Relaxed surfaces of NiCr2PtO6 (R3)

Miller indices refer to the conventional cell with roughly a = 5.0 Å, c = 13.7 Å. A slab's termination, or an adsorbate's site, needn't be the most stable one. Unless it was free, the lattice is the bulk crystal's, which may come from another functional.

A (0001) slab (6 Cr, 3 Ni, 18 O and 3 Pt atoms, net moment 6.6 μB), relaxed in r2SCAN+U with the first 10 atoms held:
30
Lattice="5.0567 0 0 -2.5284 4.3792 0 0 0 27.4493" pbc="T T F"
Ni 0 2.919 11.708
O 1.5 0.027 12.547
O 4.283 1.286 12.547
O 1.802 3.067 12.547
Pt 2.528 1.46 13.537
Cr 0 0 13.863
O 3.315 0.085 14.808
O 0.945 1.466 14.808
O 3.326 2.828 14.808
Cr 0 2.919 15.741
Ni 0 0 7.526
O 1.812 0.067 7.991
O 4.093 1.536 7.991
O 1.68 2.777 7.991
Pt 0 2.919 9.025
Cr 2.528 1.46 9.116
O 0.829 1.52 10.244
O -1.627 2.902 10.244
O 0.798 4.337 10.244
Cr 0 0 11.129
Ni 2.528 1.46 16.242
O -0.74 1.582 17.15
O 1.528 2.947 17.15
O -0.788 4.229 17.15
Pt 0 0 18.186
Cr 0 2.919 18.386
O 0.754 1.417 19.42
O -1.678 3.018 19.42
O 0.924 4.323 19.42
Cr 2.528 1.46 19.825

A (01-12) slab (6 Cr, 3 Ni, 18 O and 3 Pt atoms, net moment 6.3 μB), relaxed in r2SCAN+U with the first 10 atoms held:
30
Lattice="5.0567 0 0 0 5.4211 0 0 0 23.971" pbc="T T F"
O 3.326 1.234 10.83
O 4.283 3.92 10.912
Cr 0 2.07 11.256
Pt 2.528 4.847 11.298
O 0.945 0.5 11.977
O 1.5 3.242 11.973
Cr 0 4.336 12.704
Ni 2.528 1.734 12.773
O 4.33 2.52 13.102
O 3.315 5.178 13.141
O 1.735 0.791 7.238
O 0.831 3.535 7.178
Pt 0.038 1.764 7.621
Cr 2.389 4.405 7.684
O 3.999 0.158 8.239
O 3.46 2.854 8.259
Cr 2.543 1.271 8.98
Ni 5.011 4.088 9.052
O 1.761 4.895 9.434
O 0.811 2.144 9.465
O 0.807 4.307 14.505
O 1.769 1.585 14.6
Pt 0.004 2.509 15.013
Cr 2.543 5.145 15.007
O 4.052 0.907 15.749
O 3.502 3.576 15.76
Cr 2.429 1.961 16.365
Ni 0.121 4.807 16.421
O 1.839 0.218 16.763
O 0.82 2.883 16.787

A (10-17) slab (12 Cr, 6 Ni, 36 O and 6 Pt atoms, net moment 14 μB), relaxed in r2SCAN+U with the first 24 atoms held:
60
Lattice="5.0567 0 0 -2.5284 11.1927 0 0 0 25.8668" pbc="T T F"
O 1.755 0.619 11.064
Cr 2.528 8.427 11.056
Ni 0 9.978 11.164
O 3.315 6.636 11.278
O 4.029 1.768 11.578
Pt 2.528 4.862 11.877
O 0.797 8.13 11.946
O 1.802 2.992 12.125
Cr 0 6.328 12.175
O -1.584 9.373 12.502
Cr 2.528 1.233 12.843
O -0.773 4.617 12.852
Ni 0 2.783 12.951
O 0.786 10.634 13.065
O 1.5 5.766 13.365
O 0.797 0.935 13.733
Pt 0 8.86 13.664
O -0.727 6.989 13.912
Cr 2.528 10.326 13.962
O 3.473 2.178 14.289
Cr 0 5.231 14.63
O 1.755 8.615 14.639
Ni 2.528 6.781 14.738
O 0.786 3.439 14.852
O -1.532 8.463 7.25
O 0.875 9.683 7.666
Cr 2.567 0.045 7.957
Pt 0.07 7.892 8.211
O 0.804 0.044 8.373
O -0.603 5.998 8.522
Cr 2.624 9.358 8.572
O 3.423 1.339 8.939
O 1.831 7.718 9.276
Ni 2.743 6.048 9.406
O 0.792 2.684 9.528
Cr 0.001 4.418 9.453
O -1.025 8.937 9.845
Pt -0.003 0.869 10.044
O 3.311 4.137 10.109
O 1.789 10.182 10.308
Cr 2.506 2.306 10.417
O 0.975 5.401 10.693
O -1.047 9.763 15.153
Pt 0.023 1.677 15.444
O 3.35 4.925 15.508
O 1.813 10.991 15.738
Cr 2.548 3.057 15.928
O 0.906 6.254 16.049
Cr 2.376 9.16 16.347
O 1.713 1.354 16.449
Ni 0.001 10.815 16.453
O -1.704 7.553 16.699
O 4.124 2.548 16.951
Pt 2.542 5.761 17.195
O 0.732 9.038 17.25
O 1.824 3.935 17.513
Cr 0.132 7.206 17.547
Ni -0.012 3.861 17.938
O -0.8 5.577 18.16
O 1.512 6.69 18.573

A (10-14) slab (8 Cr, 4 Ni, 24 O and 4 Pt atoms, net moment 8 μB), relaxed in r2SCAN+U with the first 18 atoms held:
40
Lattice="5.0567 0 0 0 7.4134 0 0 0 25.0419" pbc="T T F"
O 4.33 6.843 10.633
O 0.786 3.171 10.689
Pt 0 1.305 10.843
Cr 0 4.963 10.905
Ni 2.528 6.442 11.384
Cr 2.528 2.656 11.485
O 1.755 0.832 11.73
O 3.326 4.46 11.697
O 4.029 1.824 12.505
O 0.945 5.532 12.537
O 1.802 2.879 13.331
O 3.315 6.62 13.387
Pt 2.528 4.754 13.541
Cr 2.528 0.999 13.604
Ni 0 2.477 14.083
Cr 0 6.105 14.184
O 0.797 0.495 14.396
O 4.283 4.282 14.428
O 0.949 5.982 7.259
O 1.948 3.248 7.881
O 3.33 7.144 8.019
Pt 2.555 5.213 8.052
Cr 2.543 1.422 8.374
Ni 0.227 3.082 8.728
Cr 0.035 6.542 8.716
O 0.783 1.021 8.963
O 4.334 4.753 9.002
O 3.505 2.112 9.826
O 1.452 5.805 9.88
O 3.44 1.599 15.244
O 1.473 5.255 15.213
O 4.334 6.308 16.076
O 0.767 2.66 16.177
Cr 4.862 4.347 16.232
Pt 0.008 0.805 16.253
Ni 2.513 5.985 16.721
Cr 2.636 2.099 16.935
O 1.73 0.323 17.117
O 3.239 4.007 17.068
O 4.034 1.339 17.824
